Triclinic Ag2B2TeSe3 from first principles

Ag2B2TeSe3 was built from Ag2B2SSe3 (C2; itself a constructed crystal) by rearranging the S and Se atoms into a pattern of space group P1, then replacing S by Te.

Method
Structure relaxed by r2SCAN in the program VASP. Also run on that structure: G0W0@PBE (VASP).

Computing times, on virtual CPUs of a shared Intel Xeon server
Method | k-points | One run
r2SCAN (VASP) | 5×5×3 | 4.3 min on 6 CPUs
HSE06 (VASP) | 3×3×2 | 6.5 min on 16 CPUs
M08-HX (VASP) | 3×3×2 | 9.3 min on 16 CPUs
G0W0@PBE (VASP) | 3×3×2 | 71 min on 16 CPUs
evGW0@PBEsol (VASP) | 2×2×1 | 32 min on 16 CPUs
One run is the wall time to compute the 16-atom cell from scratch, at fixed geometry with those k-points, plus any analysis of its bands, orbitals and charges, which differs between methods.

The G0W0@PBE gap is rough, as its basis and k-mesh aren't fully converged. Spin-orbit coupling is left out of the properties listed below, though the crystal holds Te. Optical values are for the mean permittivity over polarisations, from direct transitions, broadened by 0.1 eV or more, and lack excitons, local fields and phonons. They have a k-mesh of their own (8×8×4), which can leave them a few per cent off. For G0W0@PBE they come from the transitions of r2SCAN, all moved by the difference between the direct gaps, which can jump by a few tenths of an eV where that gap changes its k-point or its bands. The onset of absorption is not the band gap. In tests on known crystals, it was typically 23% too low in PBEsol and 8% too low in r2SCAN.

Structure
The crystal is triclinic (P1). Its primitive cell in POSCAR format:
Ag2B2TeSe3
1.0
0.0759 -5.8872 0.0597
-5.4449 3.0152 0.2754
0.0032 -2.8439 -10.1453
B Se Te Ag
4 6 2 4
Direct
0.5813 0.951 0.7952
0.0841 0.4425 0.3137
0.9757 0.5594 0.6755
0.4547 0.0704 0.2012
0.9519 0.2558 0.7459
0.4442 0.7634 0.2633
0.8546 0.4799 0.4954
0.1708 0.1573 0.3323
0.3606 0.8549 0.6509
0.8439 0.3603 0.1777
0.3303 0.9919 0.9994
0.6572 0.6378 0.821
0.3144 0.2012 0.5545
0.776 0.691 0.0621
0.1407 0.2947 0.9601
0.7042 0.7885 0.4518

Properties
Method | Band gap (eV) | Formation energy (eV/atom) | Volume per atom (Å³) | Onset of strong absorption (10 per μm), in eV
r2SCAN | 1.72 | −0.051 | 20.24 | 2.58
G0W0@PBE | 2.07 | n/a | n/a | 2.90

In r2SCAN the gap is direct in this ordered cell; the valence edge is mainly Se p, Te p and Ag d. The self-consistent evGW0@PBEsol in the program VASP gives a band gap of 2.07 eV. M08-HX typically makes a semiconductor's gap 2.1 eV too wide. The hybrid M08-HX in the program VASP disagrees on the band gap, giving 4.23 eV.